Relaxed structures from a DFT study of these cases:
- the reaction MoCl5 → MoCl4* + Cl* on Cu2O(100) with 5.6 bridging OH per nm² (a model of copper's native oxide)
- the reaction O-H* + MoCl5 → O-MoCl4* + HCl on Cu2O(100) with 5.6 bridging OH per nm² (a model of copper's native oxide)
- MoCl5 adsorbed on Cu2O(100) with 5.6 bridging OH per nm² (a model of copper's native oxide)

They can include metastable forms and reference structures, such as a clean host or a free molecule. Learned potentials proposed many of the starting structures, and made any amorphous part.

A slab (Cl5Cu64H16MoO40, net moment 1 μB), relaxed in r2SCAN+rVV10 with the first 56 atoms held:
126
Lattice="11.9648 0 0 0 11.9648 0 0 0 30" pbc="T T F"
H 2.984 0.804 6.008
H 8.967 0.816 6.012
H 5.975 3.802 6.002
H 11.955 3.81 6.005
H 2.991 6.791 6.003
H 8.97 6.787 6
H -0.001 9.783 6.015
H 5.982 9.79 6.003
O 5.976 2.989 6.521
O 11.957 2.994 6.521
O 2.989 5.976 6.522
O 8.971 5.975 6.521
O 5.98 8.975 6.521
O 11.962 8.967 6.53
O 2.984 11.954 6.526
O 8.966 11.963 6.525
Cu 1.565 0.014 7.71
Cu 4.402 0.014 7.711
Cu 7.549 0.019 7.712
Cu 10.384 0.017 7.71
Cu 1.411 3.013 7.706
Cu 4.558 3.011 7.706
Cu 7.394 3.013 7.707
Cu 10.54 3.014 7.707
Cu 1.57 6.001 7.706
Cu 4.406 5.999 7.708
Cu 7.552 5.999 7.706
Cu 10.388 6.001 7.708
Cu 1.416 8.988 7.714
Cu 4.563 8.997 7.706
Cu 7.397 8.995 7.708
Cu 10.542 8.988 7.713
O 5.975 0.001 8.656
O 2.984 2.988 8.651
O 8.967 2.99 8.653
O 5.98 5.982 8.652
O 11.962 5.983 8.652
O 2.992 8.972 8.655
O 8.968 8.971 8.656
O 11.957 11.963 8.655
Cu 2.983 1.487 9.714
Cu 5.978 1.505 9.71
Cu 8.969 1.488 9.714
Cu 11.958 1.503 9.708
Cu 2.985 4.491 9.708
Cu 5.98 4.481 9.716
Cu 8.97 4.493 9.71
Cu 11.96 4.482 9.714
Cu 2.989 7.469 9.715
Cu 5.978 7.486 9.708
Cu 8.969 7.469 9.718
Cu 11.961 7.485 9.71
Cu 2.986 10.476 9.71
Cu 5.977 10.464 9.718
Cu 8.969 10.476 9.71
Cu 11.958 10.46 9.715
O 6.028 2.994 10.784
O 11.927 2.991 10.789
O 2.978 5.977 10.783
O 8.946 5.978 10.797
O 6.029 8.967 10.783
O 11.925 8.968 10.793
O 2.967 11.962 10.792
O 8.951 11.962 10.79
Cu 1.471 2.901 11.835
Cu 4.523 2.903 11.828
Cu 1.442 5.977 11.793
Cu 1.471 9.055 11.837
Cu 4.525 9.053 11.828
Cu 7.482 3 11.902
Cu 10.446 2.987 11.881
Cu 4.459 5.976 11.877
Cu 7.457 5.976 11.879
Cu 10.438 5.977 11.871
Cu 7.481 8.954 11.903
Cu 10.444 8.967 11.885
Cu 1.465 11.959 11.857
Cu 4.467 11.96 11.857
Cu 7.471 11.961 11.878
Cu 10.429 11.96 11.881
O 3.005 2.778 12.843
O 3.006 9.177 12.842
O 5.959 5.977 12.934
O 11.95 5.978 12.92
O 5.965 11.96 12.925
O 11.934 11.959 12.928
O 8.967 2.986 12.974
O 8.964 8.967 12.978
Cu 2.931 4.4 13.687
Cu 2.93 7.553 13.684
Cu 8.911 1.431 13.936
Cu 5.866 1.517 13.93
Cu 11.927 1.536 13.916
Cu 5.85 4.421 13.919
Cu 11.834 4.393 13.867
Cu 8.993 4.536 13.947
Cu 8.992 7.416 13.949
Cu 5.85 7.533 13.919
Cu 11.833 7.561 13.869
Cu 5.866 10.438 13.931
Cu 11.926 10.418 13.917
Cu 8.909 10.523 13.937
Cu 2.841 1.344 13.971
Cu 2.841 10.61 13.971
O 2.564 5.978 14.638
H 1.585 5.977 14.669
O 5.854 2.96 15.038
O 11.798 2.972 15.038
O 5.855 8.995 15.037
O 11.796 8.982 15.04
O 8.929 5.975 15.079
O 8.759 11.96 15.067
O 2.548 11.959 15.185
H 5.092 3.018 15.639
H 5.094 8.937 15.64
H 0.577 3.054 15.66
H 9.645 5.975 15.728
H 0.573 8.901 15.663
H 9.417 11.96 15.772
H 3.155 11.96 15.935
Cl 5.168 5.977 16.215
Cl 2.877 3.532 16.528
Cl 2.878 8.419 16.532
Cl 0.506 5.976 16.666
Mo 2.907 5.976 16.798
Cl 3.046 5.977 19.047

A slab (Cl5Cu64H16MoO40, net moment 1 μB), relaxed in r2SCAN+rVV10 with the first 56 atoms held:
126
Lattice="11.9648 0 0 0 11.9648 0 0 0 30" pbc="T T F"
H 2.984 0.804 6.008
H 8.967 0.816 6.012
H 5.975 3.802 6.002
H 11.955 3.81 6.005
H 2.991 6.791 6.003
H 8.97 6.787 6
H -0.001 9.783 6.015
H 5.982 9.79 6.003
O 5.976 2.989 6.521
O 11.957 2.994 6.521
O 2.989 5.976 6.522
O 8.971 5.975 6.521
O 5.98 8.975 6.521
O 11.962 8.967 6.53
O 2.984 11.954 6.526
O 8.966 11.963 6.525
Cu 1.565 0.014 7.71
Cu 4.402 0.014 7.711
Cu 7.549 0.019 7.712
Cu 10.384 0.017 7.71
Cu 1.411 3.013 7.706
Cu 4.558 3.011 7.706
Cu 7.394 3.013 7.707
Cu 10.54 3.014 7.707
Cu 1.57 6.001 7.706
Cu 4.406 5.999 7.708
Cu 7.552 5.999 7.706
Cu 10.388 6.001 7.708
Cu 1.416 8.988 7.714
Cu 4.563 8.997 7.706
Cu 7.397 8.995 7.708
Cu 10.542 8.988 7.713
O 5.975 0.001 8.656
O 2.984 2.988 8.651
O 8.967 2.99 8.653
O 5.98 5.982 8.652
O 11.962 5.983 8.652
O 2.992 8.972 8.655
O 8.968 8.971 8.656
O 11.957 11.963 8.655
Cu 2.983 1.487 9.714
Cu 5.978 1.505 9.71
Cu 8.969 1.488 9.714
Cu 11.958 1.503 9.708
Cu 2.985 4.491 9.708
Cu 5.98 4.481 9.716
Cu 8.97 4.493 9.71
Cu 11.96 4.482 9.714
Cu 2.989 7.469 9.715
Cu 5.978 7.486 9.708
Cu 8.969 7.469 9.718
Cu 11.961 7.485 9.71
Cu 2.986 10.476 9.71
Cu 5.977 10.464 9.718
Cu 8.969 10.476 9.71
Cu 11.958 10.46 9.715
O 6.014 2.992 10.792
O 11.91 2.993 10.781
O 3.035 5.977 10.782
O 8.988 5.978 10.795
O 6.014 8.969 10.791
O 11.91 8.967 10.785
O 2.994 11.962 10.792
O 8.925 11.962 10.79
Cu 1.45 2.912 11.828
Cu 4.504 2.9 11.836
Cu 4.557 5.978 11.817
Cu 1.452 9.046 11.83
Cu 4.505 9.057 11.836
Cu 1.482 11.961 11.841
Cu 7.48 2.998 11.899
Cu 10.447 2.994 11.891
Cu 1.542 5.978 11.854
Cu 7.514 5.978 11.89
Cu 10.493 5.978 11.854
Cu 7.48 8.959 11.899
Cu 10.446 8.963 11.894
Cu 4.477 11.961 11.884
Cu 7.458 11.961 11.898
Cu 10.414 11.961 11.864
O 2.972 2.786 12.841
O 2.974 9.174 12.842
O 0.039 5.98 12.896
O 6.014 5.98 12.946
O 11.935 11.962 12.888
O 8.966 2.99 12.977
O 8.965 8.969 12.978
O 5.965 11.962 12.967
Cu 3.004 4.405 13.693
Cu 3.001 7.555 13.696
Cu 8.955 1.434 13.938
Cu 0.014 1.524 13.894
Cu 5.92 1.54 13.949
Cu 0.055 4.414 13.882
Cu 6.033 4.407 13.902
Cu 9.066 4.538 13.947
Cu 9.065 7.421 13.948
Cu 0.057 7.547 13.881
Cu 6.033 7.554 13.902
Cu 0.016 10.437 13.895
Cu 5.92 10.421 13.95
Cu 8.955 10.526 13.938
Cu 2.894 1.346 13.97
Cu 2.895 10.615 13.97
O 3.307 5.98 14.669
H 4.284 5.981 14.755
O 11.941 2.958 15.016
O 11.944 9.002 15.016
O 5.998 2.985 15.06
O 9.077 5.979 15.076
O 5.997 8.975 15.061
O 8.846 11.962 15.073
O 2.67 11.963 15.198
H 0.727 3 15.634
H 0.73 8.96 15.633
H 5.247 3.079 15.67
H 9.821 5.979 15.692
H 5.246 8.881 15.67
H 9.534 11.963 15.748
H 3.315 11.963 15.915
Cl 0.629 5.98 16.157
Cl 2.922 3.539 16.55
Cl 2.923 8.422 16.548
Mo 2.896 5.98 16.829
Cl 5.26 5.981 16.79
Cl 2.617 5.98 19.064

A slab (Cl5Cu64H16MoO40, net moment 1 μB), relaxed in r2SCAN+rVV10 with the first 56 atoms held:
126
Lattice="11.9648 0 0 0 11.9648 0 0 0 30" pbc="T T F"
H 2.984 0.804 6.008
H 8.967 0.816 6.012
H 5.975 3.802 6.002
H 11.955 3.81 6.005
H 2.991 6.791 6.003
H 8.97 6.787 6
H -0.001 9.783 6.015
H 5.982 9.79 6.003
O 5.976 2.989 6.521
O 11.957 2.994 6.521
O 2.989 5.976 6.522
O 8.971 5.975 6.521
O 5.98 8.975 6.521
O 11.962 8.967 6.53
O 2.984 11.954 6.526
O 8.966 11.963 6.525
Cu 1.565 0.014 7.71
Cu 4.402 0.014 7.711
Cu 7.549 0.019 7.712
Cu 10.384 0.017 7.71
Cu 1.411 3.013 7.706
Cu 4.558 3.011 7.706
Cu 7.394 3.013 7.707
Cu 10.54 3.014 7.707
Cu 1.57 6.001 7.706
Cu 4.406 5.999 7.708
Cu 7.552 5.999 7.706
Cu 10.388 6.001 7.708
Cu 1.416 8.988 7.714
Cu 4.563 8.997 7.706
Cu 7.397 8.995 7.708
Cu 10.542 8.988 7.713
O 5.975 0.001 8.656
O 2.984 2.988 8.651
O 8.967 2.99 8.653
O 5.98 5.982 8.652
O 11.962 5.983 8.652
O 2.992 8.972 8.655
O 8.968 8.971 8.656
O 11.957 11.963 8.655
Cu 2.983 1.487 9.714
Cu 5.978 1.505 9.71
Cu 8.969 1.488 9.714
Cu 11.958 1.503 9.708
Cu 2.985 4.491 9.708
Cu 5.98 4.481 9.716
Cu 8.97 4.493 9.71
Cu 11.96 4.482 9.714
Cu 2.989 7.469 9.715
Cu 5.978 7.486 9.708
Cu 8.969 7.469 9.718
Cu 11.961 7.485 9.71
Cu 2.986 10.476 9.71
Cu 5.977 10.464 9.718
Cu 8.969 10.476 9.71
Cu 11.958 10.46 9.715
O 5.931 2.99 10.789
O 11.961 2.991 10.792
O 2.972 5.976 10.781
O 8.941 5.979 10.792
O 5.99 8.97 10.793
O 11.935 8.973 10.783
O 3.011 11.959 10.788
O 9.049 11.961 10.796
Cu 7.436 2.982 11.838
Cu 10.442 3.001 11.831
Cu 1.435 5.96 11.794
Cu 4.498 6.001 11.799
Cu 1.469 8.985 11.84
Cu 4.48 8.955 11.85
Cu 4.533 11.92 11.824
Cu 7.541 11.926 11.849
Cu 1.549 0.089 11.898
Cu 10.529 0.086 11.901
Cu 1.501 2.966 11.857
Cu 4.458 2.995 11.899
Cu 10.436 5.949 11.86
Cu 7.449 5.972 11.869
Cu 7.476 8.959 11.881
Cu 10.463 8.961 11.876
O 8.937 2.987 12.886
O 5.942 5.943 12.925
O 11.941 5.886 12.902
O 2.964 8.985 12.891
O 8.978 8.968 12.944
O 6.03 11.881 12.892
O 0.068 0.229 12.976
O 2.965 2.962 12.956
Cu 2.837 7.3 13.65
Cu 3.306 1.359 13.818
Cu 11.96 7.513 13.8
Cu 0.059 10.58 13.836
Cu 8.889 1.433 13.872
Cu 6.101 1.479 13.858
Cu 6.158 4.399 13.893
Cu 8.907 4.541 13.878
Cu 8.946 7.42 13.917
Cu 5.972 7.483 13.919
Cu 5.975 10.339 13.894
Cu 3.202 10.51 13.88
Cu 8.919 10.522 13.907
Cu 11.701 1.727 13.997
Cu 11.595 4.414 13.973
H 3.564 5.144 14.255
Cu 1.914 3.313 14.52
O 2.747 5.617 14.482
O 11.937 9.058 14.829
O 8.758 0.001 15.025
O 6.357 2.918 14.967
O 8.827 5.972 15.034
O 3.608 11.924 14.99
O 11.084 3.046 15.14
O 6.019 8.919 15.054
H 0.689 8.974 15.48
H 5.246 8.872 15.64
H 9.421 0.017 15.724
H 5.762 2.989 15.726
H 9.531 5.955 15.696
H 3.056 0.013 15.779
H 11.601 3.126 15.957
Cl 0.247 6.158 16.165
Cl 2.925 8.253 16.259
Cl 4.904 5.435 16.488
Mo 2.579 5.851 16.592
Cl 2.056 3.408 16.705
Cl 2.484 6.055 18.86

A slab (Cl5Cu64H16MoO40, net moment 1 μB), relaxed in r2SCAN+rVV10 with the first 56 atoms held:
126
Lattice="11.9648 0 0 0 11.9648 0 0 0 30" pbc="T T F"
H 2.984 0.804 6.008
H 8.967 0.816 6.012
H 5.975 3.802 6.002
H 11.955 3.81 6.005
H 2.991 6.791 6.003
H 8.97 6.787 6
H -0.001 9.783 6.015
H 5.982 9.79 6.003
O 5.976 2.989 6.521
O 11.957 2.994 6.521
O 2.989 5.976 6.522
O 8.971 5.975 6.521
O 5.98 8.975 6.521
O 11.962 8.967 6.53
O 2.984 11.954 6.526
O 8.966 11.963 6.525
Cu 1.565 0.014 7.71
Cu 4.402 0.014 7.711
Cu 7.549 0.019 7.712
Cu 10.384 0.017 7.71
Cu 1.411 3.013 7.706
Cu 4.558 3.011 7.706
Cu 7.394 3.013 7.707
Cu 10.54 3.014 7.707
Cu 1.57 6.001 7.706
Cu 4.406 5.999 7.708
Cu 7.552 5.999 7.706
Cu 10.388 6.001 7.708
Cu 1.416 8.988 7.714
Cu 4.563 8.997 7.706
Cu 7.397 8.995 7.708
Cu 10.542 8.988 7.713
O 5.975 0.001 8.656
O 2.984 2.988 8.651
O 8.967 2.99 8.653
O 5.98 5.982 8.652
O 11.962 5.983 8.652
O 2.992 8.972 8.655
O 8.968 8.971 8.656
O 11.957 11.963 8.655
Cu 2.983 1.487 9.714
Cu 5.978 1.505 9.71
Cu 8.969 1.488 9.714
Cu 11.958 1.503 9.708
Cu 2.985 4.491 9.708
Cu 5.98 4.481 9.716
Cu 8.97 4.493 9.71
Cu 11.96 4.482 9.714
Cu 2.989 7.469 9.715
Cu 5.978 7.486 9.708
Cu 8.969 7.469 9.718
Cu 11.961 7.485 9.71
Cu 2.986 10.476 9.71
Cu 5.977 10.464 9.718
Cu 8.969 10.476 9.71
Cu 11.958 10.46 9.715
O 0.021 2.989 10.786
O 5.937 2.993 10.789
O 3.029 5.977 10.784
O 8.976 5.981 10.789
O 6.076 8.969 10.807
O 11.895 8.967 10.799
O 2.971 11.961 10.781
O 8.927 11.962 10.78
Cu 10.484 0.002 11.759
Cu 7.395 0.063 11.802
Cu 7.441 3.001 11.842
Cu 10.471 2.977 11.831
Cu 1.527 5.947 11.837
Cu 10.5 5.969 11.817
Cu 1.466 8.961 11.822
Cu 4.548 8.977 11.829
Cu 1.473 11.927 11.839
Cu 4.452 0.032 11.857
Cu 1.499 2.96 11.884
Cu 4.473 2.967 11.902
Cu 4.514 5.94 11.867
Cu 7.509 5.967 11.891
Cu 7.548 9.034 11.93
Cu 10.417 9.032 11.921
O 3.01 8.95 12.833
O 5.937 0.069 12.917
O 8.954 3.011 12.869
O 0.027 5.923 12.886
O 6.007 5.939 12.947
O 11.931 11.873 12.877
O 2.983 2.943 12.972
O 8.981 9.16 13.087
Cu 9.02 1.305 13.587
Cu 9.187 4.547 13.84
Cu 2.953 7.402 13.828
Cu 9.353 7.468 13.8
Cu 2.919 10.489 13.845
Cu 2.906 1.388 13.937
Cu 11.959 1.463 13.865
Cu 5.97 1.6 13.936
Cu 0.011 4.365 13.864
Cu 2.892 4.512 13.904
Cu 5.693 7.434 13.95
Cu 0.127 7.47 13.867
Cu 0.187 10.355 13.9
H 9.151 10.772 13.917
Cu 6.056 4.415 13.953
Cu 5.651 10.549 13.969
O 9.037 11.613 14.412
Cu 7.573 9.014 14.53
O 9.597 5.991 14.901
O 0.085 2.919 14.985
O 2.753 5.985 14.992
O 0.391 8.883 15
O 5.599 8.966 15.002
O 2.914 11.887 15.044
O 5.984 3.015 15.113
H 11.3 2.865 15.6
H 2.149 11.869 15.635
H 6.777 2.912 15.665
H 3.388 5.967 15.717
H 9.083 6.058 15.714
H 11.707 8.947 15.716
H 5.503 9.036 15.959
Cl 9.024 2.196 16.173
Cl 11.397 11.687 16.31
Cl 6.602 11.765 16.273
Cl 8.912 9.247 16.432
Mo 8.995 11.714 16.43
Cl 8.993 11.837 18.716

A slab (Cl5Cu64H16MoO40, net moment 1 μB), relaxed in r2SCAN+rVV10 with the first 56 atoms held:
126
Lattice="11.9648 0 0 0 11.9648 0 0 0 30" pbc="T T F"
H 2.984 0.804 6.008
H 8.967 0.816 6.012
H 5.975 3.802 6.002
H 11.955 3.81 6.005
H 2.991 6.791 6.003
H 8.97 6.787 6
H -0.001 9.783 6.015
H 5.982 9.79 6.003
O 5.976 2.989 6.521
O 11.957 2.994 6.521
O 2.989 5.976 6.522
O 8.971 5.975 6.521
O 5.98 8.975 6.521
O 11.962 8.967 6.53
O 2.984 11.954 6.526
O 8.966 11.963 6.525
Cu 1.565 0.014 7.71
Cu 4.402 0.014 7.711
Cu 7.549 0.019 7.712
Cu 10.384 0.017 7.71
Cu 1.411 3.013 7.706
Cu 4.558 3.011 7.706
Cu 7.394 3.013 7.707
Cu 10.54 3.014 7.707
Cu 1.57 6.001 7.706
Cu 4.406 5.999 7.708
Cu 7.552 5.999 7.706
Cu 10.388 6.001 7.708
Cu 1.416 8.988 7.714
Cu 4.563 8.997 7.706
Cu 7.397 8.995 7.708
Cu 10.542 8.988 7.713
O 5.975 0.001 8.656
O 2.984 2.988 8.651
O 8.967 2.99 8.653
O 5.98 5.982 8.652
O 11.962 5.983 8.652
O 2.992 8.972 8.655
O 8.968 8.971 8.656
O 11.957 11.963 8.655
Cu 2.983 1.487 9.714
Cu 5.978 1.505 9.71
Cu 8.969 1.488 9.714
Cu 11.958 1.503 9.708
Cu 2.985 4.491 9.708
Cu 5.98 4.481 9.716
Cu 8.97 4.493 9.71
Cu 11.96 4.482 9.714
Cu 2.989 7.469 9.715
Cu 5.978 7.486 9.708
Cu 8.969 7.469 9.718
Cu 11.961 7.485 9.71
Cu 2.986 10.476 9.71
Cu 5.977 10.464 9.718
Cu 8.969 10.476 9.71
Cu 11.958 10.46 9.715
O 6.014 2.992 10.792
O 11.91 2.992 10.781
O 3.039 5.977 10.782
O 8.989 5.977 10.795
O 6.013 8.969 10.791
O 11.91 8.967 10.785
O 2.993 11.962 10.792
O 8.927 11.962 10.79
Cu 1.45 2.91 11.828
Cu 4.505 2.896 11.836
Cu 4.56 5.98 11.815
Cu 1.451 9.044 11.83
Cu 4.504 9.056 11.837
Cu 1.481 11.958 11.841
Cu 7.481 2.998 11.9
Cu 10.446 2.993 11.892
Cu 1.546 5.975 11.854
Cu 7.515 5.977 11.89
Cu 10.495 5.977 11.854
Cu 7.48 8.957 11.898
Cu 10.445 8.961 11.894
Cu 4.478 11.96 11.881
Cu 7.459 11.962 11.896
Cu 10.415 11.958 11.865
O 2.972 2.779 12.84
O 2.973 9.169 12.844
O 0.042 5.976 12.895
O 6.016 5.982 12.946
O 11.935 11.957 12.89
O 8.967 2.989 12.978
O 8.963 8.965 12.977
O 5.966 11.964 12.964
Cu 3.002 4.396 13.694
Cu 3.002 7.549 13.695
Cu 8.956 1.432 13.937
Cu 0.011 1.519 13.895
Cu 5.932 1.541 13.947
Cu 0.052 4.409 13.878
Cu 6.042 4.408 13.901
Cu 9.076 4.537 13.948
Cu 9.078 7.419 13.949
Cu 0.057 7.541 13.883
Cu 6.025 7.556 13.901
Cu 0.017 10.431 13.896
Cu 5.912 10.423 13.948
Cu 8.957 10.521 13.938
Cu 2.891 1.343 13.975
Cu 2.897 10.611 13.973
O 3.306 5.972 14.666
H 4.283 5.972 14.752
O 11.936 2.955 15.015
O 11.945 8.996 15.017
O 6.016 2.985 15.059
O 9.096 5.978 15.078
O 5.986 8.978 15.059
O 8.848 11.959 15.071
O 2.671 11.959 15.201
H 0.722 2.998 15.634
H 0.73 8.954 15.635
H 5.27 3.079 15.675
H 9.845 5.977 15.687
H 5.234 8.884 15.668
H 9.534 11.959 15.748
H 3.314 11.96 15.92
Cl 0.63 5.972 16.159
Cl 2.924 8.414 16.541
Cl 2.921 3.533 16.555
Mo 2.897 5.972 16.827
Cl 5.262 5.967 16.786
Cl 2.623 5.983 19.062

A slab (Cl5Cu64H16MoO40, net moment 3 μB), relaxed in r2SCAN+rVV10 with the first 56 atoms held:
126
Lattice="11.9648 0 0 0 11.9648 0 0 0 30" pbc="T T F"
H 2.984 0.804 6.008
H 8.967 0.816 6.012
H 5.975 3.802 6.002
H 11.955 3.81 6.005
H 2.991 6.791 6.003
H 8.97 6.787 6
H -0.001 9.783 6.015
H 5.982 9.79 6.003
O 5.976 2.989 6.521
O 11.957 2.994 6.521
O 2.989 5.976 6.522
O 8.971 5.975 6.521
O 5.98 8.975 6.521
O 11.962 8.967 6.53
O 2.984 11.954 6.526
O 8.966 11.963 6.525
Cu 1.565 0.014 7.71
Cu 4.402 0.014 7.711
Cu 7.549 0.019 7.712
Cu 10.384 0.017 7.71
Cu 1.411 3.013 7.706
Cu 4.558 3.011 7.706
Cu 7.394 3.013 7.707
Cu 10.54 3.014 7.707
Cu 1.57 6.001 7.706
Cu 4.406 5.999 7.708
Cu 7.552 5.999 7.706
Cu 10.388 6.001 7.708
Cu 1.416 8.988 7.714
Cu 4.563 8.997 7.706
Cu 7.397 8.995 7.708
Cu 10.542 8.988 7.713
O 5.975 0.001 8.656
O 2.984 2.988 8.651
O 8.967 2.99 8.653
O 5.98 5.982 8.652
O 11.962 5.983 8.652
O 2.992 8.972 8.655
O 8.968 8.971 8.656
O 11.957 11.963 8.655
Cu 2.983 1.487 9.714
Cu 5.978 1.505 9.71
Cu 8.969 1.488 9.714
Cu 11.958 1.503 9.708
Cu 2.985 4.491 9.708
Cu 5.98 4.481 9.716
Cu 8.97 4.493 9.71
Cu 11.96 4.482 9.714
Cu 2.989 7.469 9.715
Cu 5.978 7.486 9.708
Cu 8.969 7.469 9.718
Cu 11.961 7.485 9.71
Cu 2.986 10.476 9.71
Cu 5.977 10.464 9.718
Cu 8.969 10.476 9.71
Cu 11.958 10.46 9.715
O 2.952 -0.001 10.791
O 0.016 2.989 10.792
O 5.988 2.99 10.784
O 2.965 5.977 10.789
O 8.932 5.976 10.789
O 5.985 8.969 10.792
O 11.923 8.971 10.792
O 9.025 11.963 10.785
Cu 4.487 2.981 11.841
Cu 7.489 2.98 11.843
Cu 1.439 5.975 11.816
Cu 4.474 8.992 11.84
Cu 4.463 11.91 11.834
Cu 7.521 11.887 11.827
Cu 1.479 0.007 11.895
Cu 10.482 0.004 11.902
Cu 1.507 2.97 11.874
Cu 10.493 2.978 11.87
Cu 4.446 6.022 11.877
Cu 7.445 6.036 11.871
Cu 10.42 5.966 11.858
Cu 1.453 9.013 11.859
Cu 7.461 8.951 11.891
Cu 10.445 8.955 11.888
O 6 11.802 12.841
O 3.017 2.957 12.932
O 8.983 2.954 12.912
O 11.919 5.974 12.901
O 5.948 6.103 12.931
O 2.971 9.062 12.895
O 0 0.012 12.987
O 8.954 8.94 12.964
Cu 5.961 1.413 13.754
Cu 5.968 4.486 13.793
Cu 2.768 7.5 13.829
Cu 2.94 1.425 13.94
Cu 8.882 1.405 13.887
Cu 11.947 4.433 13.902
Cu 2.793 4.525 13.859
Cu 8.957 4.506 13.886
Cu 8.964 7.385 13.932
Cu 11.896 7.528 13.884
Cu 5.794 10.355 13.934
Cu 11.908 10.408 13.933
Cu 8.911 10.499 13.922
Cu 2.914 10.575 13.928
Cu 0.022 1.57 13.952
Cu 5.715 7.599 13.968
O 5.85 2.93 14.725
O 2.398 6.023 14.824
O 9.025 5.928 15.042
O 11.762 8.955 15.047
O 8.727 11.944 15.041
O 2.754 0.011 15.107
O 11.897 3.016 15.077
O 5.42 9.01 15.118
H 6.195 2.894 15.642
H 9.38 0.006 15.749
H 0.662 3.059 15.71
H 8.295 5.888 15.678
H 0.481 8.928 15.728
H 3.432 0.03 15.793
H 2.659 6.059 15.771
H 5.977 8.97 15.904
Cl 5.95 5.927 16.489
Cl 3.19 3.075 16.745
Cl 6.402 2.875 17.701
Mo 4.647 4.514 17.777
Cl 2.957 6.218 17.809
Cl 4.75 4.545 20.009

A slab (Cu64H16O40), relaxed in r2SCAN+rVV10 with the first 56 atoms held:
120
Lattice="11.9648 0 0 0 11.9648 0 0 0 30" pbc="T T F"
H 2.984 0.804 6.008
H 8.967 0.816 6.012
H 5.975 3.802 6.002
H 11.955 3.81 6.005
H 2.991 6.791 6.003
H 8.97 6.787 6
H -0.001 9.783 6.015
H 5.982 9.79 6.003
O 5.976 2.989 6.521
O 11.957 2.994 6.521
O 2.989 5.976 6.522
O 8.971 5.975 6.521
O 5.98 8.975 6.521
O 11.962 8.967 6.53
O 2.984 11.954 6.526
O 8.966 11.963 6.525
Cu 1.565 0.014 7.71
Cu 4.402 0.014 7.711
Cu 7.549 0.019 7.712
Cu 10.384 0.017 7.71
Cu 1.411 3.013 7.706
Cu 4.558 3.011 7.706
Cu 7.394 3.013 7.707
Cu 10.54 3.014 7.707
Cu 1.57 6.001 7.706
Cu 4.406 5.999 7.708
Cu 7.552 5.999 7.706
Cu 10.388 6.001 7.708
Cu 1.416 8.988 7.714
Cu 4.563 8.997 7.706
Cu 7.397 8.995 7.708
Cu 10.542 8.988 7.713
O 5.975 0.001 8.656
O 2.984 2.988 8.651
O 8.967 2.99 8.653
O 5.98 5.982 8.652
O 11.962 5.983 8.652
O 2.992 8.972 8.655
O 8.968 8.971 8.656
O 11.957 11.963 8.655
Cu 2.983 1.487 9.714
Cu 5.978 1.505 9.71
Cu 8.969 1.488 9.714
Cu 11.958 1.503 9.708
Cu 2.985 4.491 9.708
Cu 5.98 4.481 9.716
Cu 8.97 4.493 9.71
Cu 11.96 4.482 9.714
Cu 2.989 7.469 9.715
Cu 5.978 7.486 9.708
Cu 8.969 7.469 9.718
Cu 11.961 7.485 9.71
Cu 2.986 10.476 9.71
Cu 5.977 10.464 9.718
Cu 8.969 10.476 9.71
Cu 11.958 10.46 9.715
O 0.002 2.99 10.788
O 5.976 2.99 10.791
O 2.983 5.976 10.788
O 8.983 5.978 10.794
O 5.968 8.971 10.791
O 11.944 8.97 10.792
O 3 11.961 10.791
O 8.962 11.963 10.791
Cu 1.492 2.978 11.865
Cu 4.488 2.973 11.869
Cu 7.47 2.99 11.861
Cu 10.475 3.003 11.861
Cu 1.498 5.975 11.871
Cu 4.478 5.967 11.858
Cu 7.486 5.986 11.858
Cu 10.471 5.981 11.874
Cu 1.466 8.959 11.869
Cu 4.469 8.966 11.857
Cu 7.449 8.975 11.878
Cu 10.449 8.968 11.863
Cu 1.508 11.956 11.864
Cu 4.487 11.957 11.873
Cu 7.48 11.961 11.878
Cu 10.464 11.962 11.851
O 2.989 2.959 12.929
O 8.972 3.012 12.922
O 0.005 5.98 12.939
O 5.982 5.975 12.916
O 2.969 8.953 12.923
O 8.951 8.984 12.933
O 0 11.957 12.915
O 5.983 11.953 12.941
Cu 2.991 1.391 13.882
Cu 9.007 1.437 13.866
Cu 5.982 1.568 13.876
Cu 11.946 1.559 13.872
Cu 0.015 4.401 13.874
Cu 6.008 4.41 13.877
Cu 2.986 4.534 13.867
Cu 8.938 4.578 13.881
Cu 3.002 7.385 13.877
Cu 8.956 7.406 13.87
Cu 5.927 7.539 13.875
Cu 11.94 7.557 13.878
Cu 5.956 10.374 13.877
Cu 11.919 10.393 13.876
Cu 2.972 10.52 13.875
Cu 8.994 10.56 13.876
O 2.96 5.957 15.043
O 9.01 0.022 15.057
O 0.031 2.977 15.053
O 5.962 2.992 15.056
O 8.969 5.995 15.068
O 5.951 8.953 15.062
O 11.936 8.978 15.062
O 3.038 11.933 15.058
H 9.85 0.02 15.533
H 6.763 2.957 15.592
H 11.194 3.013 15.588
H 3.752 5.925 15.592
H 8.149 6.025 15.577
H 11.118 8.948 15.574
H 5.129 8.986 15.568
H 2.255 11.942 15.62
